Relaxed structures: I4/mcm Mo5Si3(110) on I-42d CuInSe2(110)

3 cells of Mo5Si3(110) on 2 of CuInSe2(110), with [1-1-1] along [1-11]; the film is strained by −1.8% and −3.2% in the plane and +1.9% along its normal. The learned potential PET-MAD placed the film on the substrate, for up to three pairs of terminations. DFT then relaxed up to 6 Å on each side of the interface, with the rest of the substrate held and the rest of the film rigid, and the same atoms of each slab alone.

The interface (22 Cu, 22 In, 60 Mo, 44 Se and 36 Si atoms), relaxed in r2SCAN+rVV10:
184
Lattice="7.1032 0 0 2.323 13.3781 0 0 0 50.4" pbc="T T F"
Se 2.553 0.927 7.581
Se 7.266 7.616 7.581
Se 4.715 4.078 7.747
Se 2.325 10.767 7.747
Cu 2.667 3.074 8.469
In 5.195 6.515 8.452
Cu 7.38 9.763 8.469
In 2.805 13.204 8.452
Cu 3.309 0.126 9.69
Cu 8.022 6.815 9.69
Se 1.193 4.343 9.793
Se 5.906 11.032 9.793
In 5.916 3.265 9.894
In 3.526 9.954 9.894
Se 5.732 0.689 10.025
Se 3.342 7.378 10.025
Se 2.285 0.762 11.793
Se 6.998 7.451 11.793
In 2.359 3.377 11.917
Cu 4.705 6.684 11.9
In 7.072 10.066 11.917
Cu 9.418 13.373 11.9
Se 4.801 4.273 12.051
Se 2.411 10.962 12.051
Se 5.988 0.937 13.841
Se 3.598 7.626 13.841
In 3.552 0 13.965
Cu 5.908 3.345 13.965
In 1.161 6.689 13.965
Cu 3.518 10.034 13.965
Se 1.099 4.08 14.088
Se 5.812 10.769 14.088
Se 4.65 4.08 15.887
Se 2.26 10.769 15.887
In 0 0 16.011
Cu 2.357 3.345 16.011
In 4.713 6.689 16.011
Cu 7.07 10.034 16.011
Se 2.436 0.937 16.134
Se 7.149 7.626 16.134
Se 1.241 4.282 17.933
Se 5.954 10.971 17.933
Cu 3.552 0 18.056
In 5.908 3.345 18.056
Cu 1.161 6.689 18.056
In 3.518 10.034 18.056
Se 5.845 0.735 18.18
Se 3.455 7.424 18.18
Se 2.294 0.735 19.978
Se 7.007 7.424 19.978
Cu 0 0 20.102
In 2.357 3.345 20.102
Cu 4.713 6.689 20.102
In 7.07 10.034 20.102
Se 4.793 4.282 20.226
Se 2.403 10.971 20.226
Se 5.988 0.937 22.024
Se 3.598 7.626 22.024
In 3.552 0 22.148
Cu 5.908 3.345 22.148
In 1.161 6.689 22.148
Cu 3.518 10.034 22.148
Se 1.099 4.08 22.271
Se 5.812 10.769 22.271
Se 2.159 10.785 23.919
Se 4.61 4.007 24.045
In 9.42 13.365 24.149
Cu 2.317 3.293 24.19
In 4.754 6.594 24.163
Cu 7.041 9.901 24.152
Se 2.404 0.901 24.384
Se 7.198 7.538 24.41
In 3.704 9.946 25.78
Se 6.024 11.028 26.028
Se 1.165 4.204 26.103
Se 5.676 0.696 26.204
In 5.815 3.302 26.291
Se 3.577 7.44 26.343
Cu 1.242 6.607 26.399
Cu 3.336 0.002 26.478
Se 4.479 4.844 27.916
Se 2.392 10.548 27.96
Cu 8.688 12.926 28.099
Cu 4.96 7.962 28.381
In 1.327 3.426 28.596
Se 7.33 7.266 28.596
In 6.176 10.413 28.574
Se 2.424 0.564 28.775
Mo 7.182 1.137 30.125
Si 5.204 2.918 30.057
Mo 5.714 5.636 30.053
Si 3.509 7.399 30.055
Mo 8.509 9.214 30.055
Mo 3.885 10.063 30.083
Si 9.008 11.917 30.142
Mo 4.725 0.324 30.171
Mo 3.204 4.744 30.16
Mo 2.955 2.159 30.997
Mo 1.337 6.601 30.983
Mo 4.164 12.636 31.024
Mo 7.344 3.766 31.078
Mo 5.743 8.235 31.065
Mo 6.858 11.072 31.13
Si 0.975 1.491 32.447
Mo 3.963 6.312 32.415
Mo 3.134 8.514 32.398
Si 4.865 10.405 32.44
Mo 5.525 1.844 32.464
Mo 4.739 4.053 32.451
Si 2.209 4.436 32.464
Si 6.484 5.948 32.456
Si 7.733 8.849 32.45
Mo 2.349 10.765 32.477
Mo 8.679 12.981 32.493
Si 6.119 13.338 32.473
Mo 2.904 2.16 33.795
Mo 7.366 3.751 33.821
Mo 1.317 6.609 33.81
Mo 5.782 8.209 33.803
Mo 6.835 11.074 33.826
Mo 4.186 12.668 33.821
Si 5.135 2.958 34.779
Si 3.547 7.41 34.75
Si 9.07 11.866 34.793
Mo 4.693 0.295 34.896
Mo 7.197 1.156 34.9
Mo 3.097 4.756 34.89
Mo 5.597 5.621 34.883
Mo 8.616 9.207 34.886
Mo 4.014 10.058 34.876
Si 2.392 0.724 35.906
Si 1.595 2.953 35.91
Si 7.901 5.184 35.906
Si 7.105 7.412 35.91
Si 6.308 9.643 35.906
Si 5.511 11.872 35.91
Mo 3.899 2.509 36.933
Mo 6.393 3.393 36.936
Mo 2.305 6.969 36.933
Mo 4.8 7.853 36.936
Mo 7.815 11.428 36.933
Mo 3.206 12.312 36.936
Si 5.944 0.722 37.059
Si 4.35 5.182 37.059
Si 2.757 9.641 37.059
Mo 1.068 1.509 37.97
Mo 2.122 4.394 37.969
Mo 6.577 5.969 37.97
Mo 7.631 8.853 37.969
Mo 4.984 10.428 37.97
Mo 6.038 13.313 37.969
Mo 5.546 1.833 39.363
Si 3.004 2.19 39.365
Si 7.29 3.712 39.365
Mo 4.745 4.069 39.362
Mo 3.953 6.292 39.363
Si 1.411 6.649 39.365
Si 5.697 8.172 39.365
Mo 3.152 8.529 39.362
Mo 2.359 10.752 39.363
Si 6.92 11.108 39.365
Si 4.104 12.631 39.365
Mo 8.662 12.988 39.362
Mo 1.046 1.5 40.779
Mo 2.148 4.403 40.778
Mo 6.556 5.959 40.779
Mo 7.657 8.863 40.778
Mo 4.962 10.419 40.779
Mo 6.064 13.322 40.778
Si 5.947 0.72 41.807
Mo 3.899 2.507 41.751
Mo 6.403 3.392 41.756
Si 4.354 5.179 41.807
Mo 2.306 6.967 41.751
Mo 4.81 7.851 41.756
Si 2.76 9.639 41.807
Mo 7.816 11.426 41.751
Mo 3.217 12.311 41.756
Si 2.394 0.721 42.852
Si 1.601 2.953 42.85
Si 7.904 5.181 42.852
Si 7.111 7.413 42.85
Si 6.31 9.64 42.852
Si 5.517 11.872 42.85

The strained slab of I4/mcm Mo5Si3(110) alone (60 Mo and 36 Si atoms), relaxed in r2SCAN+rVV10:
96
Lattice="7.1032 0 0 2.323 13.3781 0 0 0 25.92" pbc="T T F"
Si 5.141 2.946 6.469
Si 3.548 7.405 6.469
Si 9.057 11.865 6.469
Mo 4.739 0.286 6.728
Mo 7.134 1.147 6.73
Mo 3.146 4.745 6.728
Mo 5.54 5.606 6.73
Mo 8.656 9.204 6.728
Mo 3.947 10.065 6.73
Mo 2.88 2.133 7.558
Mo 7.403 3.759 7.558
Mo 1.286 6.592 7.558
Mo 5.81 8.219 7.558
Mo 6.796 11.052 7.558
Mo 4.216 12.678 7.558
Si 0.962 1.479 9.013
Mo 5.538 1.848 8.973
Mo 4.744 4.044 8.972
Si 2.217 4.413 9.013
Si 6.472 5.938 9.013
Mo 3.944 6.308 8.972
Mo 3.151 8.503 8.972
Si 7.727 8.873 9.013
Si 4.878 10.398 9.013
Mo 2.351 10.767 8.973
Mo 8.661 12.962 8.972
Si 6.134 13.332 9.013
Mo 2.92 2.15 10.335
Mo 7.362 3.742 10.335
Mo 1.327 6.61 10.335
Mo 5.768 8.201 10.335
Mo 6.837 11.069 10.335
Mo 4.175 12.661 10.335
Si 5.141 2.946 11.302
Si 3.547 7.405 11.302
Si 9.057 11.864 11.302
Mo 4.688 0.278 11.425
Mo 7.186 1.154 11.423
Mo 3.094 4.737 11.425
Mo 5.593 5.613 11.423
Mo 8.604 9.196 11.425
Mo 3.999 10.073 11.423
Si 2.385 0.717 12.435
Si 1.588 2.946 12.44
Si 7.894 5.177 12.435
Si 7.098 7.405 12.44
Si 6.301 9.636 12.435
Si 5.505 11.865 12.44
Mo 3.892 2.502 13.463
Mo 6.386 3.386 13.466
Mo 2.299 6.962 13.463
Mo 4.793 7.846 13.466
Mo 7.808 11.421 13.463
Mo 3.2 12.305 13.466
Si 5.937 0.715 13.589
Si 4.343 5.175 13.589
Si 2.75 9.634 13.589
Mo 1.061 1.502 14.5
Mo 2.115 4.387 14.499
Mo 6.571 5.962 14.5
Mo 7.624 8.846 14.499
Mo 4.977 10.421 14.5
Mo 6.031 13.306 14.499
Mo 5.539 1.826 15.893
Si 2.997 2.183 15.894
Si 7.284 3.705 15.895
Mo 4.739 4.062 15.892
Mo 3.946 6.285 15.893
Si 1.404 6.642 15.894
Si 5.69 8.165 15.895
Mo 3.145 8.522 15.892
Mo 2.352 10.745 15.893
Si 6.913 11.101 15.894
Si 4.097 12.624 15.895
Mo 8.655 12.981 15.892
Mo 1.039 1.493 17.309
Mo 2.141 4.396 17.308
Mo 6.549 5.952 17.309
Mo 7.651 8.855 17.308
Mo 4.955 10.412 17.309
Mo 6.057 13.315 17.308
Si 5.94 0.713 18.336
Mo 3.893 2.5 18.281
Mo 6.396 3.385 18.286
Si 4.347 5.172 18.336
Mo 2.299 6.96 18.281
Mo 4.803 7.844 18.286
Si 2.753 9.632 18.336
Mo 7.809 11.419 18.281
Mo 3.21 12.304 18.286
Si 2.387 0.714 19.382
Si 1.594 2.946 19.38
Si 7.897 5.173 19.382
Si 7.104 7.406 19.38
Si 6.303 9.633 19.382
Si 5.51 11.865 19.38

The interface (22 Cu, 22 In, 60 Mo, 44 Se and 36 Si atoms), relaxed in r2SCAN+rVV10:
184
Lattice="7.1032 0 0 2.323 13.3781 0 0 0 50.4" pbc="T T F"
Se 2.553 0.927 7.375
Se 7.266 7.616 7.375
Se 4.715 4.078 7.542
Se 2.325 10.767 7.542
In 5.195 6.515 8.246
In 2.805 13.204 8.246
Cu 2.667 3.074 8.263
Cu 7.38 9.763 8.263
Cu 3.309 0.126 9.484
Cu 8.022 6.815 9.484
Se 1.193 4.343 9.587
Se 5.906 11.032 9.587
In 5.916 3.265 9.688
In 3.526 9.954 9.688
Se 5.732 0.689 9.819
Se 3.342 7.378 9.819
Se 2.285 0.762 11.587
Se 6.998 7.451 11.587
In 2.359 3.377 11.711
Cu 4.705 6.684 11.694
In 7.072 10.066 11.711
Cu 9.418 13.373 11.694
Se 4.801 4.273 11.845
Se 2.411 10.962 11.845
Se 5.988 0.937 13.636
Se 3.598 7.626 13.636
In 3.552 0 13.759
Cu 5.908 3.345 13.759
In 1.161 6.689 13.759
Cu 3.518 10.034 13.759
Se 1.099 4.08 13.883
Se 5.812 10.769 13.883
Se 4.65 4.08 15.681
Se 2.26 10.769 15.681
In 0 0 15.805
Cu 2.357 3.345 15.805
In 4.713 6.689 15.805
Cu 7.07 10.034 15.805
Se 2.436 0.937 15.928
Se 7.149 7.626 15.928
Se 1.241 4.282 17.727
Se 5.954 10.971 17.727
Cu 3.552 0 17.851
In 5.908 3.345 17.851
Cu 1.161 6.689 17.851
In 3.518 10.034 17.851
Se 5.845 0.735 17.974
Se 3.455 7.424 17.974
Se 2.294 0.735 19.773
Se 7.007 7.424 19.773
Cu 0 0 19.896
In 2.357 3.345 19.896
Cu 4.713 6.689 19.896
In 7.07 10.034 19.896
Se 4.793 4.282 20.02
Se 2.403 10.971 20.02
Se 5.988 0.937 21.818
Se 3.598 7.626 21.818
In 3.552 0 21.942
Cu 5.908 3.345 21.942
In 1.161 6.689 21.942
Cu 3.518 10.034 21.942
Se 1.099 4.08 22.065
Se 5.812 10.769 22.065
Cu 2.451 3.275 23.891
Se 4.695 4.106 23.88
Se 6.956 7.792 23.886
Se 2.278 10.781 23.884
In 2.436 13.369 23.944
In 4.59 6.718 24.044
Cu 7.052 10.215 24.053
Se 2.576 0.891 24.173
Cu 7.97 6.59 25.598
Se 1.354 4.303 25.809
In 6.09 3.262 25.915
Cu 6.24 13.191 25.905
Se 3.043 7.553 26.002
Se 6.016 10.804 26.099
Se 6.172 0.704 26.214
In 3.494 10.169 26.16
Se 6.269 7.096 27.366
Se 3.021 0.611 28.024
Se 2.248 11.514 28.13
Cu 3.919 7.043 28.169
In 2 4.874 28.336
Se 5.054 3.58 28.354
Cu 0.536 0.591 28.556
In 6.384 9.476 28.704
Si 1.701 2.469 29.335
Si 7.323 6.826 29.421
Si 5.662 12.012 29.36
Mo 3.985 2.058 30.255
Mo 7.942 11.104 30.336
Si 6.069 0.367 30.374
Mo 6.562 2.983 30.366
Si 4.5 4.876 30.41
Mo 2.495 6.62 30.386
Si 2.966 9.215 30.394
Mo 3.375 11.89 30.401
Mo 4.981 7.452 30.488
Mo 7.792 8.508 31.277
Mo 1.227 1.125 31.407
Mo 2.288 3.985 31.359
Mo 6.731 5.513 31.412
Mo 5.13 10.112 31.358
Mo 6.224 12.972 31.504
Mo 5.715 1.473 32.746
Si 3.178 1.851 32.756
Si 7.455 3.323 32.78
Mo 4.91 3.712 32.759
Mo 4.122 5.931 32.8
Si 1.59 6.305 32.761
Si 5.877 7.819 32.786
Mo 3.332 8.184 32.783
Mo 2.517 10.389 32.759
Si 7.104 10.713 32.761
Si 4.243 12.26 32.809
Mo 8.813 12.63 32.755
Mo 2.297 4.027 34.137
Mo 7.794 8.482 34.138
Mo 5.151 10.073 34.142
Mo 1.235 1.162 34.174
Mo 6.753 5.617 34.163
Mo 6.197 12.933 34.191
Si 6.109 0.361 35.082
Si 4.518 4.811 35.102
Si 2.915 9.287 35.095
Mo 4.059 2.149 35.218
Mo 6.556 3.029 35.219
Mo 2.466 6.608 35.218
Mo 4.963 7.488 35.219
Mo 7.976 11.068 35.218
Mo 3.37 11.947 35.219
Si 2.551 0.36 36.247
Si 1.754 2.591 36.242
Si 0.958 4.819 36.247
Si 7.264 7.05 36.242
Si 6.468 9.279 36.247
Si 5.671 11.509 36.242
Mo 0.246 0.8 37.272
Mo 3.262 4.376 37.27
Mo 5.756 5.26 37.272
Mo 1.668 8.835 37.27
Mo 4.163 9.719 37.272
Mo 7.178 13.294 37.27
Si 5.307 2.589 37.396
Si 3.713 7.048 37.396
Si 2.12 11.508 37.396
Mo 3.075 1.802 38.311
Mo 7.537 3.376 38.314
Mo 1.482 6.262 38.311
Mo 5.944 7.835 38.314
Mo 6.991 10.721 38.311
Mo 4.351 12.294 38.314
Si 1.146 1.092 39.688
Mo 5.698 1.48 39.705
Mo 4.914 3.694 39.708
Si 2.366 4.087 39.69
Si 6.656 5.551 39.688
Mo 4.104 5.94 39.705
Mo 3.321 8.154 39.708
Si 7.876 8.546 39.69
Si 5.062 10.01 39.688
Mo 2.511 10.399 39.705
Mo 8.83 12.613 39.708
Si 6.282 13.005 39.69
Mo 3.073 1.868 41.095
Mo 7.545 3.308 41.095
Mo 1.48 6.327 41.095
Mo 5.952 7.767 41.095
Mo 6.99 10.786 41.095
Mo 4.359 12.227 41.095
Mo 0.291 0.787 42.05
Mo 5.801 5.246 42.05
Mo 4.208 9.706 42.05
Si 5.312 2.582 42.131
Mo 3.227 4.383 42.052
Si 3.718 7.041 42.131
Mo 1.633 8.842 42.052
Si 2.125 11.501 42.131
Mo 7.143 13.301 42.052
Si 2.556 0.356 43.068
Si 0.963 4.816 43.068
Si 6.472 9.275 43.068

The strained slab of I4/mcm Mo5Si3(110) alone (60 Mo and 36 Si atoms), relaxed in r2SCAN+rVV10:
96
Lattice="7.1032 0 0 2.323 13.3781 0 0 0 26.88" pbc="T T F"
Si 1.761 2.597 6.585
Si 7.27 7.053 6.587
Si 5.675 11.513 6.585
Si 6.109 0.366 7.477
Si 4.515 4.825 7.473
Si 2.922 9.285 7.473
Mo 4.007 2.181 7.661
Mo 6.617 3.014 7.661
Mo 2.414 6.638 7.662
Mo 5.023 7.471 7.662
Mo 7.923 11.096 7.662
Mo 3.43 11.929 7.662
Mo 1.279 1.102 8.567
Mo 2.242 4.09 8.567
Mo 6.788 5.561 8.568
Mo 7.751 8.549 8.566
Mo 5.195 10.02 8.567
Mo 6.158 13.008 8.566
Mo 5.709 1.46 9.946
Mo 4.913 3.73 9.947
Mo 4.116 5.919 9.947
Mo 3.32 8.19 9.947
Mo 2.523 10.379 9.947
Mo 8.83 12.65 9.946
Si 3.172 1.864 9.996
Si 7.45 3.327 9.996
Si 1.578 6.324 9.996
Si 5.857 7.785 9.997
Si 7.089 10.783 9.996
Si 4.264 12.246 9.996
Mo 1.229 1.163 11.342
Mo 2.289 4.027 11.344
Mo 6.74 5.623 11.344
Mo 7.799 8.487 11.344
Mo 5.146 10.082 11.344
Mo 6.207 12.946 11.342
Si 6.108 0.366 12.289
Si 4.515 4.825 12.288
Si 2.921 9.284 12.288
Mo 4.063 2.155 12.412
Mo 6.56 3.035 12.413
Mo 2.469 6.615 12.412
Mo 4.966 7.495 12.413
Mo 7.979 11.074 12.412
Mo 3.373 11.954 12.413
Si 2.555 0.366 13.441
Si 1.758 2.597 13.436
Si 0.961 4.826 13.441
Si 7.268 7.057 13.436
Si 6.471 9.285 13.441
Si 5.674 11.516 13.436
Mo 0.25 0.807 14.466
Mo 3.265 4.382 14.463
Mo 5.76 5.266 14.466
Mo 1.672 8.842 14.463
Mo 4.166 9.725 14.466
Mo 7.182 13.301 14.463
Si 5.31 2.595 14.59
Si 3.717 7.055 14.59
Si 2.123 11.514 14.59
Mo 3.079 1.809 15.505
Mo 7.541 3.382 15.508
Mo 1.485 6.268 15.505
Mo 5.947 7.842 15.508
Mo 6.995 10.727 15.505
Mo 4.354 12.301 15.508
Si 1.15 1.098 16.882
Mo 5.701 1.487 16.898
Mo 4.918 3.701 16.902
Si 2.369 4.093 16.883
Si 6.659 5.558 16.882
Mo 4.108 5.946 16.898
Mo 3.324 8.16 16.902
Si 7.879 8.553 16.883
Si 5.066 10.017 16.882
Mo 2.515 10.405 16.898
Mo 8.834 12.62 16.902
Si 6.286 13.012 16.883
Mo 3.077 1.874 18.288
Mo 7.549 3.314 18.289
Mo 1.484 6.333 18.288
Mo 5.956 7.774 18.289
Mo 6.993 10.793 18.288
Mo 4.362 12.233 18.289
Mo 0.295 0.794 19.244
Mo 3.23 4.389 19.246
Mo 5.805 5.253 19.244
Mo 1.637 8.848 19.246
Mo 4.211 9.712 19.244
Mo 7.147 13.308 19.246
Si 5.315 2.588 19.325
Si 3.722 7.048 19.325
Si 2.129 11.507 19.325
Si 2.559 0.363 20.262
Si 0.966 4.822 20.262
Si 6.476 9.282 20.262

The interface (22 Cu, 22 In, 60 Mo, 44 Se and 36 Si atoms), relaxed in r2SCAN+rVV10:
184
Lattice="7.1032 0 0 2.323 13.3781 0 0 0 50.4" pbc="T T F"
Se 2.553 0.927 7.539
Se 7.266 7.616 7.539
Se 4.715 4.078 7.706
Se 2.325 10.767 7.706
Cu 2.667 3.074 8.427
In 5.195 6.515 8.41
Cu 7.38 9.763 8.427
In 2.805 13.204 8.41
Cu 3.309 0.126 9.648
Cu 8.022 6.815 9.648
Se 1.193 4.343 9.751
Se 5.906 11.032 9.751
In 5.916 3.265 9.852
In 3.526 9.954 9.852
Se 5.732 0.689 9.983
Se 3.342 7.378 9.983
Se 2.285 0.762 11.752
Se 6.998 7.451 11.752
In 2.359 3.377 11.875
Cu 4.705 6.684 11.858
In 7.072 10.066 11.875
Cu 9.418 13.373 11.858
Se 4.801 4.273 12.009
Se 2.411 10.962 12.009
Se 5.988 0.937 13.8
Se 3.598 7.626 13.8
In 3.552 0 13.923
Cu 5.908 3.345 13.923
In 1.161 6.689 13.923
Cu 3.518 10.034 13.923
Se 1.099 4.08 14.047
Se 5.812 10.769 14.047
Se 4.65 4.08 15.845
Se 2.26 10.769 15.845
In 0 0 15.969
Cu 2.357 3.345 15.969
In 4.713 6.689 15.969
Cu 7.07 10.034 15.969
Se 2.436 0.937 16.092
Se 7.149 7.626 16.092
Se 1.241 4.282 17.891
Se 5.954 10.971 17.891
Cu 3.552 0 18.015
In 5.908 3.345 18.015
Cu 1.161 6.689 18.015
In 3.518 10.034 18.015
Se 5.845 0.735 18.138
Se 3.455 7.424 18.138
Se 2.294 0.735 19.937
Se 7.007 7.424 19.937
Cu 0 0 20.06
In 2.357 3.345 20.06
Cu 4.713 6.689 20.06
In 7.07 10.034 20.06
Se 4.793 4.282 20.184
Se 2.403 10.971 20.184
Se 5.988 0.937 21.982
Se 3.598 7.626 21.982
In 3.552 0 22.106
Cu 5.908 3.345 22.106
In 1.161 6.689 22.106
Cu 3.518 10.034 22.106
Se 1.099 4.08 22.229
Se 5.812 10.769 22.229
Se 2.191 10.798 23.936
Se 4.578 3.973 23.969
In 4.707 6.55 24.067
Se 7.03 7.702 24.105
In 0.014 0.019 24.192
Cu 2.28 3.254 24.173
Cu 6.993 10.13 24.248
Se 2.481 0.865 24.419
Cu 8.056 6.479 25.878
In 3.638 9.898 25.893
Se 3.192 7.328 26.03
In 5.884 3.325 26.128
Se 1.194 4.131 26.247
Se 5.933 11.008 26.215
Se 5.895 0.7 26.444
Cu 3.497 0.02 26.598
Se 6.485 7.398 27.49
Se 4.135 4.09 27.886
Se 2.104 10.609 27.861
Cu 4.215 6.573 28.051
Cu 0.206 0.537 28.397
Se 2.543 1.042 28.629
In 8.042 5.572 28.615
In 6.525 9.815 28.558
Si 5.197 3.473 29.998
Si 3.674 7.879 29.991
Si 2.826 10.11 30.035
Si 5.91 1.247 30.079
Si 8.951 12.329 30.111
Si 4.478 5.719 30.158
Mo 1.156 0.739 30.952
Mo 3.617 1.588 31
Mo 6.709 5.202 31.142
Mo 5.107 9.705 31.095
Si 1.628 3.424 31.173
Mo 2.106 6.066 31.166
Si 7.153 7.859 31.185
Mo 7.577 10.534 31.175
Si 5.571 12.319 31.178
Mo 3.85 4.179 32.094
Mo 2.263 8.668 32.089
Mo 3.345 11.58 32.079
Mo 6.549 2.605 32.157
Mo 4.945 7.123 32.185
Mo 7.757 13.188 32.157
Mo 2.838 0.082 33.515
Si 0.329 0.424 33.504
Si 4.546 1.97 33.507
Mo 2.033 2.317 33.514
Mo 1.258 4.533 33.537
Si 5.83 4.904 33.527
Si 2.971 6.408 33.546
Mo 7.558 6.787 33.54
Mo 6.756 8.989 33.543
Si 4.228 9.394 33.514
Si 8.506 10.868 33.54
Mo 5.979 11.249 33.53
Mo 6.508 2.62 34.9
Mo 3.89 4.223 34.902
Mo 4.905 7.085 34.914
Mo 2.293 8.693 34.898
Mo 3.327 11.552 34.902
Mo 7.8 13.159 34.916
Si 1.643 3.428 35.849
Si 7.153 7.887 35.849
Si 5.559 12.347 35.849
Mo 1.193 0.758 35.972
Mo 3.69 1.638 35.973
Mo 6.703 5.218 35.972
Mo 2.097 6.097 35.973
Mo 5.109 9.677 35.972
Mo 7.606 10.557 35.973
Si 5.991 1.2 36.996
Si 5.195 3.429 37.001
Si 4.398 5.659 36.996
Si 3.601 7.888 37.001
Si 2.805 10.119 36.996
Si 9.111 12.347 37.001
Mo 7.5 2.987 38.016
Mo 2.892 3.868 38.018
Mo 5.907 7.446 38.016
Mo 8.401 8.328 38.018
Mo 4.314 11.906 38.016
Mo 6.808 12.787 38.018
Si 2.441 1.2 38.116
Si 7.951 5.659 38.116
Si 6.357 10.119 38.116
Mo 0.214 0.412 39.068
Mo 4.669 1.986 39.071
Mo 5.724 4.871 39.068
Mo 3.076 6.445 39.071
Mo 4.13 9.331 39.068
Mo 8.586 10.905 39.071
Mo 2.834 0.097 40.443
Mo 2.047 2.301 40.446
Si 6.607 2.669 40.426
Si 3.786 4.189 40.425
Mo 1.24 4.557 40.443
Mo 7.557 6.76 40.446
Si 5.014 7.128 40.426
Si 2.193 8.648 40.425
Mo 6.75 9.016 40.443
Mo 5.963 11.219 40.446
Si 3.421 11.588 40.426
Si 7.703 13.108 40.425
Mo 0.232 0.416 41.847
Mo 4.657 1.98 41.847
Mo 5.742 4.875 41.847
Mo 3.063 6.439 41.847
Mo 4.149 9.335 41.847
Mo 8.573 10.898 41.847
Mo 7.552 2.998 42.696
Mo 2.846 3.853 42.694
Mo 5.959 7.458 42.696
Mo 8.355 8.312 42.694
Mo 4.366 11.917 42.696
Mo 6.762 12.771 42.694
Si 2.446 1.195 42.896
Si 7.956 5.654 42.896
Si 6.363 10.114 42.896

The strained slab of I4/mcm Mo5Si3(110) alone (60 Mo and 36 Si atoms), relaxed in r2SCAN+rVV10:
96
Lattice="7.1032 0 0 2.323 13.3781 0 0 0 25.92" pbc="T T F"
Si 5.976 1.199 6.58
Si 5.18 3.429 6.585
Si 4.383 5.658 6.58
Si 3.586 7.888 6.585
Si 2.789 10.118 6.58
Si 9.096 12.348 6.585
Si 1.628 3.429 7.539
Si 7.137 7.888 7.539
Si 5.544 12.347 7.539
Mo 1.178 0.778 7.653
Mo 3.671 1.62 7.652
Mo 6.688 5.237 7.653
Mo 2.077 6.08 7.652
Mo 5.095 9.697 7.653
Mo 7.587 10.539 7.652
Mo 6.527 2.633 8.641
Mo 3.831 4.224 8.641
Mo 4.934 7.093 8.641
Mo 2.238 8.683 8.641
Mo 3.341 11.552 8.641
Mo 7.747 13.143 8.641
Mo 2.826 0.064 10.001
Si 0.307 0.441 10.02
Si 4.541 1.957 10.02
Mo 2.022 2.334 10.001
Mo 1.232 4.523 10.001
Si 5.816 4.9 10.02
Si 2.947 6.417 10.02
Mo 7.532 6.793 10.001
Mo 6.742 8.983 10.001
Si 4.223 9.359 10.02
Si 8.457 10.876 10.02
Mo 5.938 11.253 10.001
Mo 6.492 2.624 11.39
Mo 3.865 4.233 11.391
Mo 4.899 7.083 11.39
Mo 2.272 8.693 11.391
Mo 3.305 11.543 11.39
Mo 7.782 13.152 11.391
Si 1.626 3.429 12.334
Si 7.136 7.888 12.334
Si 5.543 12.347 12.334
Mo 1.176 0.759 12.457
Mo 3.673 1.639 12.458
Mo 6.686 5.218 12.457
Mo 2.08 6.098 12.458
Mo 5.092 9.678 12.457
Mo 7.59 10.557 12.458
Si 5.974 1.201 13.481
Si 5.178 3.429 13.486
Si 4.381 5.66 13.481
Si 3.585 7.889 13.486
Si 2.788 10.119 13.481
Si 9.094 12.348 13.486
Mo 7.483 2.988 14.501
Mo 2.875 3.869 14.503
Mo 5.89 7.447 14.501
Mo 8.384 8.328 14.503
Mo 4.297 11.906 14.501
Mo 6.791 12.788 14.503
Si 2.424 1.201 14.601
Si 7.934 5.66 14.601
Si 6.34 10.119 14.601
Mo 0.197 0.413 15.553
Mo 4.652 1.987 15.556
Mo 5.707 4.872 15.553
Mo 3.059 6.446 15.556
Mo 4.113 9.331 15.553
Mo 8.569 10.905 15.556
Mo 2.817 0.098 16.928
Mo 2.03 2.301 16.931
Si 6.59 2.67 16.911
Si 3.77 4.19 16.91
Mo 1.223 4.557 16.928
Mo 7.54 6.761 16.931
Si 4.997 7.129 16.911
Si 2.176 8.649 16.91
Mo 6.733 9.017 16.928
Mo 5.947 11.22 16.931
Si 3.404 11.588 16.911
Si 7.686 13.108 16.91
Mo 0.215 0.417 18.332
Mo 4.64 1.98 18.332
Mo 5.725 4.876 18.332
Mo 3.046 6.44 18.332
Mo 4.132 9.335 18.332
Mo 8.556 10.899 18.332
Mo 7.535 2.999 19.181
Mo 2.829 3.853 19.178
Mo 5.942 7.458 19.181
Mo 8.339 8.313 19.178
Mo 4.349 11.918 19.181
Mo 6.745 12.772 19.178
Si 2.429 1.196 19.381
Si 7.939 5.655 19.381
Si 6.346 10.114 19.381
